Relaxed crystal structures

Rb2TiF6 (P63mc), relaxed in r2SCAN:
{"group": "P6_3mc", "cell": {"a": 6.002, "c": 9.613}, "sites": [["Rb", "2a", 0, 0, 0], ["Rb", "2b", "1/3", "2/3", 0.2258], ["Ti", "2b", "1/3", "2/3", 0.8398], ["F", "6c", 0.1819, 0.8181, 0.7346], ["F", "6c", 0.4787, 0.5213, 0.9556]]}
